Relaxed structures from a DFT study of these cases, among others:
- the reaction Sn(acac)2* + F* + Hacac(g) → Sn(acac)3* + HF(g) at a top Sn atom (originally bonded to 6 F) on SnF4(001)
- the reaction Sn(acac)3* + F* → Sn vacancy + SnF(acac)3(g) at a top Sn atom (originally bonded to 6 F) on SnF4(001)
- the reaction Sn* + 4 F* → Sn vacancy + SnF4(g) at a top Sn atom (originally bonded to 6 F) on SnF4(001)
- the reaction Sn* + 4 F* + 3 Hacac(g) → Sn vacancy + SnF(acac)3(g) + 3 HF(g) at a top Sn atom (originally bonded to 6 F) on SnF4(001)
- the etch reaction SnF4(s) + 3 Hacac(g) → SnF(acac)3(g) + 3 HF(g) of bulk SnF4 (I4/mmm)
- the reaction Sn(acac)2* + F* + Sn(acac)2(g) → Sn(acac)3* + SnF(acac)(g) at a top Sn atom (originally bonded to 6 F) on SnF4(001)
- the reaction Sn* + 4 F* + 3 Sn(acac)2(g) → Sn vacancy + SnF(acac)3(g) + 3 SnF(acac)(g) at a top Sn atom (originally bonded to 6 F) on SnF4(001)
- a top Sn atom (originally bonded to 6 F) carrying 2 acac (the surface has 2 F fewer) on SnF4(001)

They can include metastable forms and reference structures, such as a clean host or a free molecule. Learned potentials proposed many of the starting structures, and made any amorphous part.

A slab (C15F117H21O6Sn30), relaxed in r2SCAN+rVV10 with the first 40 atoms held:
189
Lattice="12.8433 0 0 0.0001 12.8432 0 0 0 30" pbc="T T F"
F 6.421 -0.001 6
F 2.568 1.284 6
F 11.558 2.568 6
F 7.705 3.852 6
F 3.853 5.136 6
F 0 6.421 6
F 8.99 7.705 6
F 5.137 8.99 6
F 1.284 10.274 6
F 10.274 11.558 6
Sn 6.421 -0.001 7.871
F 4.495 0.642 7.851
F 10.916 0.641 7.852
Sn 2.568 1.284 7.872
F 0.641 1.926 7.852
F 7.064 1.926 7.851
Sn 11.558 2.568 7.872
F 3.21 3.21 7.852
F 9.632 3.211 7.852
Sn 7.705 3.852 7.872
F 5.779 4.495 7.852
F 12.201 4.494 7.852
Sn 3.852 5.137 7.872
F 1.926 5.779 7.852
F 8.348 5.779 7.852
Sn -0.001 6.421 7.871
F 4.495 7.063 7.851
F 10.916 7.063 7.852
Sn 8.99 7.705 7.872
F 0.642 8.347 7.852
F 7.063 8.348 7.852
Sn 5.137 8.989 7.872
F 3.21 9.632 7.852
F 9.633 9.632 7.852
Sn 1.284 10.274 7.872
F 5.779 10.916 7.852
F 12.201 10.916 7.852
Sn 10.274 11.558 7.872
F 1.927 12.2 7.852
F 8.348 12.2 7.852
F 12.838 0.007 9.805
F 2.571 1.284 9.762
F 11.552 2.566 9.762
F 1.285 3.844 9.786
F 7.706 3.845 9.761
F 3.857 5.132 9.76
F 10.268 5.134 9.787
F 0 6.42 9.761
F 6.425 6.411 9.812
F 2.573 7.712 9.8
F 8.991 7.708 9.761
F 5.14 8.994 9.761
F 11.56 8.998 9.793
F 1.281 10.282 9.761
F 7.699 10.291 9.84
F 3.864 11.567 9.843
F 10.268 11.563 9.761
F 6.422 12.841 9.759
F 8.975 1.274 9.859
F 5.146 2.552 9.853
Sn 0 0.004 11.694
F 10.902 0.609 11.715
Sn 8.989 1.285 11.749
F 0.633 1.935 11.702
Sn 5.133 2.568 11.743
F 3.212 3.222 11.692
F 9.605 3.221 11.705
Sn 1.288 3.857 11.675
F 5.817 4.479 11.711
F 12.203 4.496 11.669
Sn 10.277 5.137 11.676
F 1.944 5.779 11.669
F 8.349 5.765 11.71
Sn 6.42 6.416 11.702
F 4.492 7.045 11.69
F 10.915 7.068 11.672
Sn 2.573 7.709 11.691
F 7.061 8.339 11.684
F 0.646 8.362 11.676
Sn 11.56 8.993 11.683
F 3.216 9.629 11.692
F 9.646 9.668 11.694
Sn 7.704 10.265 11.73
F 12.178 10.927 11.707
Sn 3.849 11.557 11.734
F 1.924 12.213 11.699
F 4.549 0.622 11.763
F 7.047 1.876 11.778
F 5.792 10.956 11.766
F 8.295 12.213 11.783
F 2.608 1.318 13.613
F 9.001 1.289 13.639
F 5.13 2.583 13.63
F 11.496 2.574 13.565
F 1.287 3.905 13.563
F 3.938 5.13 13.634
F 10.305 5.157 13.565
F 6.452 6.399 13.591
F 0.042 6.456 13.568
F 2.552 7.695 13.58
F 9.007 7.76 13.578
F 5.114 8.931 13.621
F 11.548 8.994 13.573
F 7.704 10.215 13.614
F 1.289 10.279 13.598
F 3.831 11.545 13.619
F 12.813 12.835 13.582
F 7.705 3.719 13.773
F 10.076 11.584 13.81
F 0.701 1.947 15.339
Sn 11.656 2.569 15.445
F 8.381 5.715 15.428
Sn 2.679 1.32 15.515
F 12.257 4.518 15.46
Sn 3.936 5.199 15.519
F 1.984 5.841 15.55
Sn 0.047 6.445 15.455
F 4.552 7.112 15.515
F 10.953 7.091 15.46
Sn 8.996 7.662 15.459
F 0.645 8.377 15.547
Sn 5.181 9.115 15.515
Sn 1.26 10.327 15.486
F 12.145 10.906 15.464
F 10.974 0.666 15.623
F 3.179 3.328 15.628
F 7.085 8.243 15.64
F 3.176 9.646 15.616
F 5.909 10.865 15.583
F 1.905 12.233 15.565
F 9.762 3.32 15.662
Sn 7.769 3.738 15.664
F 5.849 4.444 15.717
F 9.566 9.633 15.745
Sn 10.206 11.595 15.69
F 4.486 0.796 15.78
F 7.235 1.853 15.899
F 8.394 12.435 16.062
F 11.822 2.646 17.328
F 12.815 6.41 17.338
F 9.119 7.457 17.338
F 2.238 1.391 17.37
F 3.903 5.284 17.408
F 5.11 8.872 17.412
F 1.16 10.316 17.372
F 10.625 11.57 17.532
O 7.834 4.347 17.572
O 9.026 1.658 17.742
Sn 7.373 0.482 17.752
O 5.612 12.297 17.853
O 6.229 2.173 18.161
H 2.732 11.82 18.232
O 8.051 11.423 18.325
H 3.989 10.592 18.494
H 7.1 8.937 18.558
C 4.636 12.622 18.629
C 8.487 4.387 18.679
C 9.598 2.14 18.807
C 3.616 11.559 18.821
H 4.942 4.25 18.93
H 8.819 9.055 18.883
H 11.43 1.148 18.997
C 5.233 2.146 18.982
C 4.473 1.019 19.25
C 9.382 3.452 19.204
H 7.253 6.049 19.188
H 8.984 6.342 19.295
C 7.836 9.303 19.28
C 7.7 10.778 19.377
C 8.2 5.608 19.494
H 10.075 0.242 19.636
C 10.503 1.241 19.569
C 4.951 3.442 19.66
O 7.52 0.756 19.884
H 3.608 1.134 19.887
H 3.291 11.518 19.862
H 9.883 3.765 20.11
H 4.006 3.426 20.198
H 7.677 8.814 20.239
H 5.768 3.636 20.363
H 10.734 1.633 20.557
H 8.199 5.381 20.559
C 7.247 11.363 20.564
C 7.231 12.735 20.781
H 6.982 10.708 21.38
H 6.007 1.088 22.025
C 6.895 0.459 22.124
H 7.711 1.104 22.454
H 6.713 12.531 22.868

A slab (C15F117H21O6Sn30), relaxed in r2SCAN+rVV10 with the first 40 atoms held:
189
Lattice="12.8433 0 0 0.0001 12.8432 0 0 0 30" pbc="T T F"
F 6.421 -0.001 6
F 2.568 1.284 6
F 11.558 2.568 6
F 7.705 3.852 6
F 3.853 5.136 6
F 0 6.421 6
F 8.99 7.705 6
F 5.137 8.99 6
F 1.284 10.274 6
F 10.274 11.558 6
Sn 6.421 -0.001 7.871
F 4.495 0.642 7.851
F 10.916 0.641 7.852
Sn 2.568 1.284 7.872
F 0.641 1.926 7.852
F 7.064 1.926 7.851
Sn 11.558 2.568 7.872
F 3.21 3.21 7.852
F 9.632 3.211 7.852
Sn 7.705 3.852 7.872
F 5.779 4.495 7.852
F 12.201 4.494 7.852
Sn 3.852 5.137 7.872
F 1.926 5.779 7.852
F 8.348 5.779 7.852
Sn -0.001 6.421 7.871
F 4.495 7.063 7.851
F 10.916 7.063 7.852
Sn 8.99 7.705 7.872
F 0.642 8.347 7.852
F 7.063 8.348 7.852
Sn 5.137 8.989 7.872
F 3.21 9.632 7.852
F 9.633 9.632 7.852
Sn 1.284 10.274 7.872
F 5.779 10.916 7.852
F 12.201 10.916 7.852
Sn 10.274 11.558 7.872
F 1.927 12.2 7.852
F 8.348 12.2 7.852
F -0.001 0.002 9.805
F 6.422 0.002 9.759
F 2.575 1.287 9.761
F 11.558 2.568 9.762
F 1.29 3.849 9.793
F 7.702 3.844 9.761
F 3.855 5.129 9.762
F 10.261 5.13 9.803
F 6.423 6.412 9.807
F 12.84 6.42 9.761
F 2.569 7.703 9.785
F 8.986 7.704 9.761
F 5.138 8.992 9.762
F 11.558 9 9.792
F 1.286 10.282 9.761
F 7.698 10.286 9.837
F 3.873 11.572 9.835
F 10.271 11.562 9.762
F 8.979 1.279 9.858
F 5.145 2.555 9.861
Sn 0.006 0.001 11.695
F 10.927 0.646 11.704
Sn 8.997 1.28 11.748
F 0.657 1.93 11.706
F 3.202 3.19 11.715
F 9.604 3.219 11.716
Sn 1.284 3.857 11.682
F 5.808 4.483 11.72
F 12.195 4.484 11.676
Sn 10.271 5.136 11.692
F 1.924 5.782 11.676
F 8.336 5.752 11.718
Sn 6.417 6.422 11.697
F 4.485 7.047 11.682
F 10.905 7.065 11.669
Sn 2.568 7.71 11.675
F 7.055 8.344 11.69
F 0.642 8.36 11.671
Sn 11.556 8.992 11.681
F 3.207 9.631 11.667
F 9.638 9.641 11.686
Sn 7.707 10.269 11.727
F 12.212 10.917 11.704
Sn 3.853 11.555 11.725
F 1.944 12.247 11.689
F 4.544 0.626 11.775
F 7.05 1.877 11.787
Sn 5.137 2.569 11.751
F 5.796 10.965 11.756
F 8.297 12.214 11.76
F 0.049 0.042 13.583
F 9.025 1.269 13.634
F 5.131 2.585 13.641
F 11.513 2.59 13.624
F 1.269 3.872 13.571
F 3.854 5.119 13.586
F 10.285 5.131 13.582
F 6.414 6.406 13.585
F 12.804 6.432 13.572
F 2.529 7.703 13.563
F 8.987 7.708 13.584
F 5.077 8.981 13.587
F 11.567 8.965 13.569
F 7.71 10.246 13.612
F 1.352 10.342 13.584
F 3.826 11.551 13.61
F 10.261 11.565 13.623
F 2.734 1.286 13.793
F 7.688 3.684 13.805
F 12.187 10.963 15.34
F 8.373 5.726 15.445
F 0.721 1.986 15.487
Sn 11.596 2.573 15.506
F 12.171 4.527 15.531
Sn 3.857 5.273 15.465
F 1.896 5.819 15.461
Sn 12.819 6.472 15.458
F 10.892 7.076 15.543
F 4.465 7.179 15.455
Sn 8.935 7.677 15.473
F 7.029 8.323 15.549
F 0.618 8.397 15.495
Sn 5.141 9.168 15.482
Sn 1.246 10.357 15.468
Sn 10.212 11.581 15.525
F 11.06 0.645 15.641
F 5.76 4.621 15.631
F 9.615 9.593 15.588
F 5.683 10.982 15.555
Sn 2.69 1.355 15.678
F 3.153 3.336 15.664
Sn 7.655 3.792 15.689
F 3.122 9.643 15.651
F 1.979 12.28 15.701
F 9.62 3.13 15.762
F 8.484 12.323 15.799
F 4.557 0.731 16.01
F 6.738 2.031 15.986
F 3.735 5.396 17.349
F 0.022 6.444 17.341
F 1.03 10.328 17.343
F 11.762 2.635 17.395
F 8.949 7.599 17.361
F 5.099 8.896 17.375
F 10.611 11.39 17.382
F 7.7 4.26 17.519
O 2.146 1.375 17.599
Sn 5.905 0.94 17.759
O 4.787 2.632 17.765
O 6.737 11.921 17.85
O 7.806 1.647 18.174
H 8.753 9.834 18.177
O 4.245 12.601 18.333
H 7.031 9.596 18.531
H 3.599 10.007 18.573
C 7.721 11.613 18.623
C 2.068 2.035 18.7
H 10.112 2.546 18.849
C 4.292 3.193 18.828
C 7.922 10.153 18.812
H 0.144 1.133 18.925
H 2.26 11.076 18.916
C 8.619 1.04 18.97
H 5.22 5.06 19.003
C 2.985 2.944 19.233
C 8.584 12.523 19.237
C 3.218 10.73 19.301
C 4.173 11.861 19.382
C 0.862 1.69 19.52
C 9.63 1.929 19.607
H 6.176 3.733 19.637
C 5.165 4.132 19.578
H 8.216 9.93 19.838
O 5.928 1.241 19.892
H 0.397 2.596 19.907
H 9.362 12.11 19.862
H 2.658 3.445 20.133
H 10.381 1.364 20.156
H 9.106 2.608 20.286
H 3.086 10.236 20.262
H 1.179 1.085 20.375
H 4.774 4.353 20.569
C 4.892 12.079 20.563
C 5.687 0.354 20.782
H 4.748 11.382 21.375
H 7.391 0.578 22.013
C 6.304 0.614 22.12
H 6.047 1.624 22.445
H 5.99 12.736 22.871

A slab (C15F117H21O6Sn30), relaxed in r2SCAN+rVV10 with the first 40 atoms held:
189
Lattice="12.8433 0 0 0.0001 12.8432 0 0 0 30" pbc="T T F"
F 6.421 -0.001 6
F 2.568 1.284 6
F 11.558 2.568 6
F 7.705 3.852 6
F 3.853 5.136 6
F 0 6.421 6
F 8.99 7.705 6
F 5.137 8.99 6
F 1.284 10.274 6
F 10.274 11.558 6
Sn 6.421 -0.001 7.871
F 4.495 0.642 7.851
F 10.916 0.641 7.852
Sn 2.568 1.284 7.872
F 0.641 1.926 7.852
F 7.064 1.926 7.851
Sn 11.558 2.568 7.872
F 3.21 3.21 7.852
F 9.632 3.211 7.852
Sn 7.705 3.852 7.872
F 5.779 4.495 7.852
F 12.201 4.494 7.852
Sn 3.852 5.137 7.872
F 1.926 5.779 7.852
F 8.348 5.779 7.852
Sn -0.001 6.421 7.871
F 4.495 7.063 7.851
F 10.916 7.063 7.852
Sn 8.99 7.705 7.872
F 0.642 8.347 7.852
F 7.063 8.348 7.852
Sn 5.137 8.989 7.872
F 3.21 9.632 7.852
F 9.633 9.632 7.852
Sn 1.284 10.274 7.872
F 5.779 10.916 7.852
F 12.201 10.916 7.852
Sn 10.274 11.558 7.872
F 1.927 12.2 7.852
F 8.348 12.2 7.852
F 6.422 -0.001 9.759
F 2.567 1.28 9.762
F 8.975 1.266 9.833
F 5.138 2.55 9.84
F 11.557 2.558 9.762
F 1.282 3.841 9.793
F 7.705 3.845 9.761
F 3.854 5.132 9.761
F 10.277 5.138 9.793
F 0.001 6.424 9.76
F 6.42 6.42 9.8
F 2.576 7.71 9.796
F 8.992 7.714 9.761
F 5.142 8.996 9.762
F 11.553 9.003 9.798
F 1.28 10.28 9.762
F 10.27 11.56 9.761
F 12.84 12.841 9.804
F 7.704 10.293 9.852
F 3.858 11.57 9.852
Sn 12.839 0.002 11.693
F 10.898 0.601 11.708
Sn 8.987 1.289 11.723
F 0.632 1.929 11.711
Sn 5.131 2.569 11.73
F 3.202 3.198 11.691
F 9.631 3.215 11.669
Sn 1.285 3.855 11.682
F 5.801 4.487 11.687
F 12.203 4.498 11.674
Sn 10.275 5.136 11.683
F 1.929 5.78 11.669
F 8.36 5.794 11.682
Sn 6.424 6.416 11.69
F 4.496 7.054 11.696
F 10.917 7.064 11.675
Sn 2.572 7.707 11.686
F 7.07 8.339 11.693
F 0.643 8.354 11.677
Sn 11.558 8.987 11.687
F 3.218 9.626 11.689
F 9.642 9.662 11.721
Sn 7.7 10.269 11.742
F 12.178 10.921 11.724
Sn 3.846 11.557 11.742
F 1.921 12.214 11.713
F 4.543 0.625 11.768
F 7.047 1.881 11.755
F 5.793 10.968 11.764
F 8.3 12.215 11.788
F 9.01 1.324 13.609
F 5.157 2.595 13.616
F 11.497 2.59 13.572
F 1.274 3.896 13.571
F 7.792 3.876 13.619
F 3.872 5.098 13.573
F 10.308 5.159 13.575
F 0.01 6.434 13.604
F 6.457 6.403 13.578
F 2.538 7.69 13.575
F 9.042 7.721 13.631
F 5.124 8.984 13.612
F 11.553 8.971 13.578
F 7.684 10.216 13.628
F 1.332 10.254 13.597
F 3.831 11.546 13.628
F 12.793 12.83 13.581
F 2.62 1.31 13.654
F 10.022 11.562 13.839
F 0.674 1.92 15.351
F 4.525 7.093 15.382
F 12.186 10.854 15.389
Sn 11.626 2.546 15.454
Sn 7.732 3.678 15.507
F 12.249 4.491 15.532
Sn 3.93 5.183 15.459
Sn 0.048 6.417 15.488
Sn 9 7.623 15.511
Sn 5.198 9.071 15.512
Sn 1.297 10.295 15.485
F 10.882 0.654 15.571
Sn 2.66 1.295 15.557
F 7.211 1.86 15.618
F 3.199 3.3 15.633
F 5.838 4.47 15.565
F 8.387 5.675 15.567
F 1.976 5.807 15.552
F 10.947 7.047 15.567
F 7.106 8.247 15.58
F 0.649 8.354 15.559
F 3.195 9.616 15.648
F 1.869 12.22 15.581
F 9.743 3.292 15.693
F 5.84 10.849 15.707
Sn 10.282 11.539 15.701
F 9.657 9.586 15.792
F 4.434 0.703 15.887
F 8.402 12.118 16.304
F 11.773 2.54 17.341
F 3.963 5.299 17.348
F 2.196 1.431 17.405
F 0.013 6.409 17.375
F 9.024 7.519 17.406
F 5.131 8.662 17.371
F 1.188 10.292 17.375
O 7.623 3.957 17.5
F 10.89 11.628 17.494
O 8.947 1.368 17.885
H 4.571 3.284 18.012
O 6.265 1.386 18.116
Sn 7.593 12.701 18.152
H 3.442 10.275 18.35
O 6.043 11.402 18.396
C 8.322 4.195 18.548
C 5.1 1.342 18.676
H 7.35 6.098 18.673
O 8.685 11.029 18.658
C 9.536 2.01 18.843
C 4.509 2.682 18.915
C 4.885 11.728 18.875
C 4.434 0.186 19.063
C 9.291 3.355 19.105
H 9.453 8.632 19.133
H 3.475 2.624 19.241
C 4.003 10.586 19.236
C 7.965 5.448 19.289
H 10.855 9.662 19.26
H 11.523 1.609 19.398
H 10.471 0.205 19.517
H 3.441 0.31 19.467
H 4.593 9.728 19.55
H 8.867 5.976 19.599
C 10.524 1.277 19.691
H 5.116 3.196 19.667
C 9.92 9.391 19.761
C 9.059 10.601 19.805
H 9.841 3.775 19.938
H 3.28 10.88 19.994
O 7.613 0.283 20.21
H 7.412 5.178 20.193
H 10.388 1.504 20.749
H 10.136 9.001 20.752
C 8.736 11.201 21.029
C 8.045 12.398 21.176
H 9.083 10.71 21.926
C 7.764 0.109 22.536
H 8.123 1.139 22.586
H 6.682 0.145 22.682
H 8.217 12.362 23.328

A slab (C15F117H21O6Sn30), relaxed in r2SCAN+rVV10 with the first 40 atoms held:
189
Lattice="12.8433 0 0 0.0001 12.8432 0 0 0 30" pbc="T T F"
F 6.421 -0.001 6
F 2.568 1.284 6
F 11.558 2.568 6
F 7.705 3.852 6
F 3.853 5.136 6
F 0 6.421 6
F 8.99 7.705 6
F 5.137 8.99 6
F 1.284 10.274 6
F 10.274 11.558 6
Sn 6.421 -0.001 7.871
F 4.495 0.642 7.851
F 10.916 0.641 7.852
Sn 2.568 1.284 7.872
F 0.641 1.926 7.852
F 7.064 1.926 7.851
Sn 11.558 2.568 7.872
F 3.21 3.21 7.852
F 9.632 3.211 7.852
Sn 7.705 3.852 7.872
F 5.779 4.495 7.852
F 12.201 4.494 7.852
Sn 3.852 5.137 7.872
F 1.926 5.779 7.852
F 8.348 5.779 7.852
Sn -0.001 6.421 7.871
F 4.495 7.063 7.851
F 10.916 7.063 7.852
Sn 8.99 7.705 7.872
F 0.642 8.347 7.852
F 7.063 8.348 7.852
Sn 5.137 8.989 7.872
F 3.21 9.632 7.852
F 9.633 9.632 7.852
Sn 1.284 10.274 7.872
F 5.779 10.916 7.852
F 12.201 10.916 7.852
Sn 10.274 11.558 7.872
F 1.927 12.2 7.852
F 8.348 12.2 7.852
F 0.014 0.009 9.806
F 6.423 0.003 9.759
F 2.575 1.286 9.761
F 11.555 2.569 9.762
F 1.282 3.839 9.79
F 7.699 3.847 9.76
F 3.855 5.128 9.762
F 10.264 5.126 9.802
F 0 6.418 9.761
F 6.408 6.408 9.807
F 2.58 7.707 9.779
F 8.982 7.7 9.761
F 5.137 8.992 9.762
F 11.555 8.993 9.785
F 1.29 10.28 9.761
F 7.7 10.286 9.833
F 3.869 11.569 9.848
F 10.274 11.565 9.762
F 8.973 1.282 9.858
F 5.15 2.555 9.882
F 10.934 0.654 11.689
Sn 8.999 1.277 11.748
F 0.653 1.929 11.731
F 3.197 3.183 11.715
F 9.566 3.23 11.723
Sn 1.282 3.856 11.678
F 5.819 4.478 11.74
F 12.19 4.485 11.678
Sn 10.268 5.135 11.692
F 8.332 5.748 11.706
F 1.928 5.78 11.656
Sn 6.416 6.421 11.696
F 4.485 7.05 11.705
F 10.904 7.063 11.665
Sn 2.564 7.708 11.669
F 7.049 8.344 11.679
F 0.641 8.355 11.657
Sn 11.557 8.991 11.675
F 3.208 9.628 11.685
F 9.64 9.639 11.676
Sn 7.709 10.267 11.724
F 12.221 10.911 11.677
Sn 3.857 11.552 11.739
F 1.949 12.243 11.71
Sn 0.007 12.839 11.696
F 4.55 0.621 11.784
F 7.057 1.888 11.813
Sn 5.135 2.566 11.772
F 5.805 10.971 11.751
F 8.303 12.21 11.761
F 0.033 0.019 13.583
F 9.043 1.252 13.631
F 11.436 2.642 13.603
F 1.269 3.912 13.566
F 3.85 5.079 13.587
F 10.244 5.154 13.583
F 6.442 6.399 13.584
F 12.808 6.437 13.559
F 2.513 7.691 13.557
F 8.973 7.72 13.555
F 5.133 9.038 13.593
F 11.566 8.958 13.564
F 7.725 10.235 13.61
F 1.302 10.317 13.592
F 3.853 11.537 13.625
F 10.335 11.545 13.597
F 5.129 2.58 13.66
F 2.753 1.287 13.795
F 7.642 3.593 14.035
F 0.647 2.017 15.311
F 4.479 7.145 15.317
Sn 12.805 6.473 15.445
Sn 8.955 7.735 15.442
F 12.174 10.954 15.445
Sn 11.565 2.589 15.485
F 12.134 4.548 15.514
Sn 3.824 5.257 15.464
F 1.878 5.827 15.492
F 8.333 5.802 15.518
F 10.878 7.067 15.505
F 0.586 8.393 15.518
Sn 5.105 9.125 15.494
Sn 1.232 10.343 15.481
Sn 10.192 11.621 15.497
F 11.024 0.668 15.587
F 7.042 8.341 15.58
F 3.106 9.595 15.583
F 9.666 9.608 15.566
F 1.968 12.238 15.634
F 8.405 12.237 15.617
Sn 2.564 1.361 15.671
F 3.114 3.355 15.691
F 5.74 4.651 15.718
F 5.664 10.916 15.786
F 9.623 3.131 15.851
Sn 7.638 3.861 15.893
F 4.43 0.935 16.214
F 6.569 2.159 16.399
H 7.882 10.218 17.24
F 3.809 5.511 17.339
F 12.819 6.43 17.332
H 6.433 6.514 17.342
F 9.031 7.631 17.342
F 11.795 2.635 17.368
F 5.012 8.693 17.353
F 1.164 10.294 17.37
F 10.498 11.529 17.375
F 1.976 1.438 17.467
H 8.79 5.019 17.934
O 6.842 12.48 17.881
C 7.978 4.287 17.991
Sn 5.648 1.223 18.063
H 2.079 3.836 18.083
O 4.362 2.781 18.243
C 7.76 10.391 18.31
C 6.488 6.352 18.417
C 6.633 11.339 18.463
H 8.694 10.84 18.649
O 4.095 12.789 18.577
O 7.717 2.019 18.686
C 8.402 3.037 18.691
C 6.806 4.939 18.754
H 7.304 6.988 18.77
H 7.571 9.446 18.812
H 10.483 3.433 18.886
H 5.547 6.643 18.873
H 2.306 10.9 19.039
C 2.425 3.84 19.111
C 5.486 10.963 19.153
C 4.278 11.653 19.15
C 3.608 2.954 19.291
H 2.706 4.864 19.366
C 9.647 3.09 19.498
O 6.262 4.328 19.645
H 5.492 9.979 19.595
H 1.622 3.522 19.773
C 3.068 11.081 19.801
H 9.867 2.115 19.925
O 5.854 1.232 20.156
H 9.494 3.829 20.292
H 3.284 10.152 20.322
H 2.654 11.82 20.491
C 3.85 2.432 20.558
C 4.954 1.678 20.947
H 3.139 2.701 21.326
C 5.164 1.328 22.385
H 5.233 0.243 22.483
H 6.124 1.737 22.707
H 4.373 1.709 23.025

A molecule (C15FH21O6Sn), relaxed in r2SCAN+rVV10:
44
C15FH21O6Sn
Sn -0.009 0.259 -0.091
F 0.124 1.083 -1.834
O -0.047 -0.773 1.693
C -0.958 -1.57 2.132
C -0.531 -2.362 3.328
C -2.234 -1.72 1.612
C -2.756 -0.996 0.524
C -4.166 -1.248 0.08
O -2.129 -0.125 -0.139
H -1.326 -3 3.708
H -0.204 -1.676 4.111
H 0.334 -2.972 3.061
H -2.886 -2.431 2.098
H -4.726 -1.855 0.787
H -4.134 -1.761 -0.885
H -4.67 -0.295 -0.081
O -1.109 2.063 0.393
C -0.655 3.251 0.335
C -1.675 4.312 0.049
C 0.68 3.595 0.551
C 1.619 2.651 0.966
C 2.988 3.076 1.401
O 1.394 1.399 1.046
H -2.057 4.159 -0.962
H -1.267 5.316 0.134
H -2.518 4.193 0.731
H 0.971 4.634 0.498
H 3.122 4.155 1.361
H 3.728 2.588 0.764
H 3.163 2.721 2.418
O 1.981 -0.488 -0.453
C 2.404 -1.115 -1.476
C 3.873 -0.969 -1.745
C 1.617 -1.911 -2.308
C 0.274 -2.166 -2.04
C -0.496 -3.137 -2.885
O -0.384 -1.642 -1.083
H 4.223 -1.638 -2.528
H 4.428 -1.15 -0.824
H 4.07 0.064 -2.041
H 2.082 -2.402 -3.15
H 0.125 -3.622 -3.635
H -1.31 -2.602 -3.379
H -0.953 -3.89 -2.24

A molecule (C15FH21O6Sn), relaxed in r2SCAN+rVV10:
44
C15FH21O6Sn
Sn -0.154 -0.787 -0.059
F -0.811 -2.387 -0.898
O 0.484 1.086 0.583
C 0.438 2.192 -0.071
C 0.775 3.391 0.761
C 0.121 2.347 -1.415
C -0.155 1.308 -2.327
C -0.399 1.648 -3.769
O -0.22 0.082 -2.045
H 0.751 4.315 0.189
H 1.765 3.255 1.199
H 0.066 3.455 1.59
H 0.134 3.354 -1.804
H -0.296 2.711 -3.975
H -1.403 1.316 -4.041
H 0.299 1.084 -4.39
O -2.141 0.014 -0.404
C -2.804 0.813 0.329
C -3.885 1.581 -0.374
C -2.601 0.976 1.702
C -1.734 0.158 2.425
C -1.673 0.257 3.92
O -0.972 -0.728 1.918
H -3.431 2.197 -1.153
H -4.553 0.877 -0.873
H -4.456 2.212 0.302
H -3.216 1.684 2.239
H -1.85 -0.73 4.35
H -0.663 0.552 4.21
H -2.392 0.968 4.321
O 1.836 -0.804 -0.889
C 2.604 -1.811 -1.041
C 3.637 -1.668 -2.117
C 2.54 -2.969 -0.269
C 1.695 -3.078 0.836
C 1.743 -4.297 1.706
O 0.867 -2.185 1.208
H 4.206 -0.752 -1.946
H 4.314 -2.518 -2.159
H 3.132 -1.556 -3.078
H 3.22 -3.78 -0.487
H 2.548 -4.974 1.432
H 1.849 -3.992 2.748
H 0.786 -4.817 1.621
